Relaxed structures from a DFT study of these cases:
- an O vacancy with added H and F near the interface of amorphous Al2O3 on amorphous InGaZnO4
- an O vacancy near the interface of amorphous Al2O3 on amorphous InGaZnO4

They can include metastable forms and reference structures, such as a clean host or a free molecule. Learned potentials proposed many of the starting structures, and made any amorphous part.

A periodic cell (Al52FGa20HIn20O157Zn20), relaxed in HSE06:
271
Lattice="11 0 0 0 11 0 0 0 25.6374" pbc="T T T"
O 7.613 9.441 0.071
Ga 8.365 3.677 0.232
O 0.21 9.913 0.2
In 2.639 3.993 0.481
Zn 6.884 0.142 0.635
Zn 3.549 0.566 0.653
H 6.699 6.177 0.653
F 5.513 8.167 0.824
In 9.359 9.029 1.016
O 9.027 5.248 1.059
In 10.957 6.108 1.112
In 3.445 7.59 1.132
O 1.331 7.738 1.118
O 5.895 3.292 1.212
O 3.879 5.51 1.24
Ga 5.701 5.216 1.313
O 3.089 2.252 1.637
O 9.126 2.645 1.606
Zn 0.035 2.872 1.608
O 3.262 9.86 1.617
O 0.404 0.915 1.722
Zn 1.386 9.77 1.814
O 0.963 4.475 2.165
O 5.784 0.298 2.31
O 9.612 7.499 2.512
O 8.767 10.527 2.465
Ga 5.813 2.11 2.58
Zn 8.427 5.763 2.886
Ga 10.319 0.288 3.063
O 6.333 5.581 3.1
O 4.255 7.698 3.099
Ga 2.844 2.028 3.437
Zn 8.847 2.86 3.501
O 0.357 9.718 3.495
In 4.245 9.884 3.464
O 1.047 6.707 3.704
O 7.169 2.035 3.82
O 4.603 2.665 3.901
Ga 10.713 7.959 3.938
Ga 1.334 4.865 3.969
O 2.884 0.358 4.141
In 7.372 10.897 4.135
Zn 4.975 4.675 4.186
O 9.257 4.56 4.26
Zn 2.853 7.121 4.302
O 1.615 2.999 4.352
In 5.999 7.353 4.368
O 5.996 9.4 4.413
O 10.092 1.444 4.475
O 3.172 5.18 4.615
Zn 1.574 10.173 5.019
O 7.867 6.933 5.127
O 2.946 8.836 5.153
Ga 5.666 2.36 5.546
O 8.73 10.069 5.522
O 6.164 4.144 5.649
Zn 0.105 2.945 5.669
O 10.623 8.109 5.738
O 6.54 0.838 5.943
O 0.819 4.897 5.886
In 8.243 5.022 5.984
O 5.007 6.817 6.162
In 2.743 4.035 6.414
In 9.75 0.542 6.492
O 4.09 2.308 6.6
In 8.671 8.241 6.628
Zn 0.276 6.542 6.721
O 0.809 10.739 6.731
O 9.705 2.599 7.033
In 3.835 8.294 6.962
Zn 2.709 0.919 7.119
O 1.458 2.526 7.196
O 4.14 10.385 7.322
Zn 5.626 5.379 7.427
O 9.421 6.308 7.408
O 1.719 7.694 7.627
In 6.355 10.812 7.692
O 7.45 4.461 7.832
O 7.054 8.82 7.848
Ga 0.804 9.308 7.922
O 3.963 4.485 8.027
O 8.422 0.427 8.163
In 8.075 2.567 8.518
O 6.066 1.895 8.647
Ga 4.387 2.708 8.568
O 10.114 9.054 8.647
In 0.233 3.015 8.826
Zn 8.594 5.514 9.043
O 3.311 1.165 9.124
O 4.182 8.329 9.057
Ga 3.871 10.222 9.213
O 5.888 6.112 9.301
O 1.954 9.766 9.358
O 10.948 1.092 9.563
Zn 2.236 7.602 9.601
O 9.444 3.782 9.655
In 6.28 8.134 9.663
O 5.68 10.394 9.813
O 1.657 3.896 10.026
In 9.344 10.933 10
Zn 1.648 0.508 10.15
O 8.319 7.058 10.242
Ga 9.974 7.912 10.158
O 4.507 3.426 10.386
Ga 4.678 5.285 10.386
O 0.471 6.93 10.412
Zn 6.119 1.259 10.556
O 8.071 1.513 10.599
O 3.197 6.422 10.783
Ga 2.855 3.02 11.199
O 9.736 9.38 11.318
In 1.186 5.327 11.614
O 2.171 1.413 11.721
In 9.188 2.846 11.745
O 3.382 9.36 11.854
O 5.428 5.93 12.043
Zn 7.534 6.271 11.98
Ga 4.217 7.514 11.991
O 5.89 8.478 11.961
O 5.246 1.219 12.246
O 10.937 3.7 12.272
O 8.106 4.518 12.406
Zn 4.998 10.33 12.402
O 2.835 4.257 12.526
O 10.125 1.087 12.795
Ga 0.945 1.27 13.069
Ga 9.792 8.942 13.119
O 8.299 7.757 13.222
Ga 2.288 9.114 13.341
Zn 4.348 4.892 13.448
O 0.543 8.283 13.433
O 3.26 7.359 13.526
Ga 5.939 2.038 13.695
O 0.6 5.619 13.657
O 7.789 2.185 13.785
Ga 6.688 8.438 13.767
O 1.542 10.753 13.921
O 5.872 3.838 14.04
Al 0.062 4.003 14.057
Al 7.756 4.057 14.069
O 6.25 10.186 14.074
O 1.012 2.54 14.342
O 9.493 9.939 14.613
Al 0.656 6.989 14.661
In 9.31 1.069 14.793
O 9.447 3.819 14.85
O 7.478 5.579 15.046
O 3.124 9.236 15.116
O 5.749 7.607 15.226
Al 3.651 7.511 15.334
O 5.322 1.452 15.376
O 4.135 5.704 15.356
O 10.212 7.24 15.621
Al 1.96 10.443 15.657
Al 6.19 10.935 15.671
O 3.083 3.413 15.839
Al 5.838 5.688 15.826
O 1.983 6.781 15.759
Al 1.415 2.534 16.086
O 0.678 4.274 16.11
Al 2.458 5.056 16.093
Al 8.649 6.494 16.059
Al 9.842 8.974 16.075
O 7.827 0.326 16.221
O 2.249 1.007 16.31
Al 4.61 2.772 16.405
O 8.196 8.248 16.364
O 0.483 9.665 16.369
O 10.539 1.881 16.461
Al 9.841 3.586 16.668
O 5.76 4.106 16.784
O 5.542 9.756 16.797
Al 6.518 8.218 16.922
O 8.09 2.822 17.247
O 8.947 5.152 17.203
O 3.97 7.668 17.3
O 6.67 6.391 17.362
Al 7.298 4.337 17.621
O 2.739 10.17 17.693
Al 7.912 1.167 17.768
Al 4.198 9.316 17.84
O 4.3 1.941 17.915
O 2.532 5.217 17.861
Al 2.642 1.061 18.132
O 1.548 2.581 18.062
Al 0.995 9.581 18.074
Al 2.738 6.879 18.335
O 10.335 3.517 18.503
O 10.193 9.089 18.534
O 6.496 0.562 18.645
Al 10.9 1.794 18.64
Al 1.172 4.306 18.642
O 1.38 7.951 18.567
O 9.339 0.818 18.74
O 6.741 8.502 18.701
O 0.878 0.199 18.829
O 0.138 5.743 18.924
Al 7.218 6.796 19.136
Al 9.471 5.048 19.224
O 7.474 4.756 19.333
O 8.954 6.836 19.327
Al 10.705 7.438 19.28
Al 5.118 1.531 19.449
O 4.555 9.365 19.627
Al 9.497 10.303 19.629
Al 6.395 9.973 19.777
O 3.347 0.905 19.87
O 3.462 6.744 19.945
O 1.942 4.232 20.337
O 5.941 6.409 20.322
O 0.472 1.912 20.439
O 5.946 2.851 20.443
O 8.01 10.186 20.478
Al 0.989 0.187 20.708
Al 4.85 7.787 20.712
Al 6.177 4.669 20.786
O 5.586 0.374 20.865
O 2.104 9.743 20.862
Al 3.768 10.51 20.925
O 9.768 4.7 20.952
O 0.111 7.475 21.005
Al 2.966 5.489 21.079
O 10.461 10.353 21.056
O 6.222 8.801 21.413
Al 1.328 2.998 21.459
Al 6.624 1.694 21.74
O 4.407 4.652 21.762
Al 0.065 5.765 21.804
Al 1.671 8.152 21.773
O 3.652 8.145 22.036
Al 7.608 9.636 22.111
O 8.227 2.413 22.212
O 1.821 6.282 22.151
O 7.177 4.957 22.278
Al 8.85 4.227 22.41
O 1.002 0.455 22.51
O 2.697 2.443 22.504
O 0.498 3.993 22.614
O 3.856 10.945 22.718
Al 10.608 10.224 22.843
O 7.118 0.19 22.95
Al 4.156 3.323 22.918
O 9.063 9.046 22.946
O 5.543 2.212 23.085
O 9.804 5.917 23.086
Al 2.457 0.833 23.296
O 0.768 8.85 23.26
Al 5.396 0.074 23.641
Al 9.316 7.45 23.743
Al 4.176 8.107 23.683
Al 8.633 1.625 23.789
Al 6.629 5.72 23.817
O 9.992 0.507 24.109
O 5.261 6.79 24.114
O 5.439 9.333 24.078
O 9.365 3.484 24.152
Al 0.132 3.888 24.297
O 7.673 7.108 24.262
O 4.128 3.515 24.669
O 6.818 4.266 24.8
O 2.838 8.164 24.796
O 2.129 0.505 24.951
Al 5.809 2.692 25.008
Al 6.488 8.229 25.012
Al 1.025 8.43 25.007
O 5.193 0.88 25.234
O 7.541 1.843 25.189
O 1.04 5.094 25.199
O 10.299 7.639 25.205
O 0.582 2.538 25.323
Al 0.407 0.729 25.453

A periodic cell (Al52FGa20HIn20O157Zn20, charge +1, net moment 1 μB), relaxed in HSE06:
271
Lattice="11 0 0 0 11 0 0 0 25.6374" pbc="T T T"
O 7.613 9.425 0.046
Ga 8.311 3.658 0.056
O 0.211 9.883 0.187
In 2.683 4.023 0.48
Zn 6.747 0.019 0.659
Zn 3.513 0.578 0.659
H 6.781 6.161 0.692
F 5.54 8.152 0.81
In 9.358 9.017 1.001
In 3.474 7.603 1.119
O 1.355 7.725 1.109
O 5.867 3.275 1.206
O 9.013 5.129 1.172
O 3.927 5.527 1.211
In 0 6.101 1.17
Ga 5.744 5.213 1.324
O 3.021 2.263 1.647
Zn 0.166 2.85 1.577
O 9.197 2.992 1.601
O 3.26 9.857 1.608
O 0.277 0.913 1.676
Zn 1.389 9.727 1.794
O 0.984 4.475 2.191
O 5.709 0.28 2.31
O 9.632 7.452 2.498
O 8.77 10.479 2.466
Ga 5.841 2.092 2.579
Ga 10.318 0.234 3.087
O 6.332 5.565 3.12
Zn 8.41 5.822 3.068
O 4.266 7.7 3.091
Ga 2.862 2.036 3.464
O 0.378 9.694 3.485
In 4.241 9.882 3.468
Zn 8.909 2.861 3.566
O 7.282 1.948 3.681
O 1.063 6.697 3.681
O 4.639 2.638 3.91
Ga 10.73 7.94 3.937
Ga 1.352 4.861 3.997
O 2.871 0.351 4.125
In 7.385 10.872 4.143
Zn 4.994 4.658 4.219
O 9.306 4.549 4.315
Zn 2.868 7.114 4.296
O 1.626 2.999 4.384
In 5.99 7.347 4.382
O 6.001 9.39 4.413
O 10.119 1.43 4.461
O 3.19 5.176 4.628
Zn 1.585 10.167 5.032
O 7.892 6.888 5.07
O 2.957 8.828 5.149
O 8.749 10.069 5.527
Ga 5.605 2.348 5.613
Zn 0.107 2.969 5.704
O 6.197 4.095 5.651
O 10.618 8.094 5.727
O 6.535 0.847 5.913
O 0.833 4.92 5.901
In 8.266 4.981 6.036
O 5.019 6.81 6.175
In 9.751 0.556 6.505
In 2.731 4.054 6.452
O 4.038 2.303 6.619
In 8.672 8.229 6.619
O 0.816 10.745 6.734
Zn 0.278 6.556 6.751
O 9.648 2.624 6.99
In 3.841 8.298 6.968
Zn 2.663 0.922 7.162
O 1.425 2.552 7.231
O 4.14 10.391 7.32
O 9.412 6.306 7.412
Zn 5.634 5.399 7.468
O 1.719 7.707 7.631
In 6.358 10.809 7.676
O 7.045 8.807 7.817
O 7.431 4.474 7.869
Ga 0.806 9.321 7.943
O 3.978 4.484 8.035
O 8.419 0.429 8.164
In 8.068 2.57 8.531
O 6.057 1.893 8.629
Ga 4.38 2.711 8.6
O 10.114 9.057 8.649
In 0.237 3.035 8.882
O 3.309 1.165 9.135
Zn 8.587 5.526 9.072
O 4.184 8.333 9.057
Ga 3.878 10.224 9.216
O 5.891 6.128 9.328
O 1.96 9.774 9.367
O 10.953 1.084 9.536
Zn 2.244 7.606 9.61
O 9.441 3.789 9.656
In 6.289 8.151 9.669
O 5.698 10.393 9.791
O 1.679 3.917 10.042
In 9.344 10.942 10.012
Zn 1.647 0.507 10.169
O 8.322 7.078 10.249
Ga 9.982 7.926 10.174
O 4.514 3.433 10.404
Ga 4.689 5.294 10.418
O 0.476 6.936 10.411
Zn 6.123 1.246 10.553
O 8.07 1.526 10.592
O 3.204 6.43 10.794
Ga 2.862 3.032 11.225
O 9.744 9.394 11.329
In 1.195 5.347 11.632
O 2.164 1.428 11.726
In 9.172 2.849 11.772
O 3.385 9.37 11.852
Zn 7.539 6.289 11.996
Ga 4.224 7.527 12
O 5.895 8.491 11.962
O 5.434 5.942 12.066
O 5.247 1.223 12.24
O 10.931 3.711 12.266
O 8.104 4.532 12.41
Zn 4.989 10.338 12.429
O 2.837 4.27 12.545
O 10.12 1.089 12.791
Ga 0.938 1.278 13.072
Ga 9.796 8.957 13.137
O 8.304 7.77 13.229
Ga 2.286 9.116 13.337
O 0.543 8.286 13.435
Zn 4.352 4.902 13.466
O 3.257 7.369 13.527
Ga 5.943 2.044 13.688
O 0.598 5.626 13.67
O 7.796 2.193 13.772
Ga 6.693 8.447 13.774
O 1.541 10.758 13.909
O 5.876 3.84 14.042
Al 0.054 4.01 14.051
Al 7.752 4.069 14.074
O 6.25 10.195 14.075
O 1.002 2.549 14.342
O 9.497 9.945 14.636
Al 0.654 6.999 14.673
In 9.307 1.07 14.799
O 9.445 3.827 14.851
O 7.476 5.589 15.05
O 3.131 9.25 15.112
O 5.748 7.618 15.227
Al 3.652 7.523 15.334
O 5.321 1.46 15.368
O 4.136 5.715 15.359
O 10.217 7.25 15.64
Al 1.962 10.455 15.64
Al 6.185 10.944 15.67
O 3.082 3.42 15.831
Al 5.838 5.702 15.832
O 1.987 6.791 15.765
Al 1.416 2.54 16.085
O 0.679 4.277 16.131
Al 2.461 5.063 16.091
Al 8.651 6.503 16.06
Al 9.846 8.983 16.111
O 7.818 0.336 16.222
O 2.253 1.013 16.302
Al 4.611 2.782 16.395
O 8.192 8.252 16.366
O 0.5 9.672 16.359
O 10.537 1.882 16.463
Al 9.842 3.59 16.668
O 5.758 4.115 16.781
O 5.545 9.768 16.802
Al 6.517 8.227 16.923
O 8.087 2.828 17.247
O 8.945 5.157 17.205
O 3.976 7.68 17.3
O 6.665 6.399 17.367
Al 7.297 4.344 17.615
O 2.746 10.185 17.702
Al 7.906 1.174 17.768
Al 4.201 9.326 17.839
O 4.303 1.948 17.905
O 2.543 5.22 17.859
Al 2.65 1.067 18.123
O 1.55 2.576 18.064
Al 1.008 9.589 18.059
Al 2.74 6.884 18.324
O 10.335 3.515 18.5
O 10.18 9.086 18.482
Al 10.897 1.792 18.631
Al 1.171 4.308 18.617
O 1.382 7.959 18.555
O 6.494 0.567 18.658
O 9.332 0.817 18.738
O 6.742 8.51 18.706
O 0.868 0.194 18.83
O 0.138 5.743 18.908
Al 7.222 6.803 19.131
Al 9.473 5.046 19.214
O 7.471 4.759 19.33
O 8.958 6.838 19.328
Al 10.708 7.439 19.251
Al 5.111 1.532 19.439
O 4.561 9.377 19.631
Al 9.494 10.291 19.603
Al 6.397 9.982 19.774
O 3.367 0.905 19.864
O 3.467 6.749 19.938
O 1.94 4.235 20.322
O 5.946 6.417 20.324
O 0.464 1.903 20.444
O 5.934 2.865 20.43
O 8.013 10.182 20.476
Al 0.969 0.181 20.705
Al 4.85 7.792 20.7
Al 6.184 4.679 20.763
O 5.606 0.383 20.893
O 9.779 4.677 20.938
O 2.096 9.748 20.857
Al 3.755 10.505 20.921
O 0.128 7.48 20.97
O 10.453 10.322 21.038
Al 2.97 5.486 21.064
Al 1.318 3.008 21.442
O 6.218 8.8 21.424
Al 6.611 1.731 21.701
Al 1.674 8.144 21.749
O 4.407 4.646 21.765
Al 0.075 5.773 21.769
O 3.652 8.162 22.021
O 1.832 6.285 22.136
Al 7.617 9.609 22.095
O 8.214 2.387 22.24
O 7.185 4.942 22.259
Al 8.867 4.223 22.403
O 0.974 0.424 22.519
O 2.683 2.422 22.483
O 0.519 4.01 22.61
O 3.835 10.938 22.717
Al 10.604 10.182 22.821
Al 4.141 3.299 22.895
O 9.058 9.027 22.942
O 7.161 0.17 22.994
O 9.825 5.961 23.028
O 5.529 2.166 23.081
Al 2.43 0.824 23.29
O 0.752 8.809 23.255
Al 5.379 0.093 23.615
Al 8.48 1.383 23.724
Al 9.329 7.442 23.738
Al 4.174 8.133 23.665
Al 6.615 5.726 23.767
O 9.944 0.441 24.094
O 9.364 3.65 24.135
O 5.276 6.822 24.095
O 5.441 9.354 24.075
Al 0.134 3.901 24.287
O 7.688 7.075 24.267
O 4.103 3.477 24.65
O 6.738 4.281 24.781
O 2.844 8.164 24.787
O 2.106 0.506 24.951
Al 5.77 2.681 25.017
Al 6.487 8.21 24.976
Al 1.029 8.399 24.996
O 5.189 0.87 25.238
O 7.559 1.867 25.187
O 1.044 5.075 25.236
O 10.288 7.591 25.233
O 0.512 2.507 25.277
Al 0.361 0.703 25.412
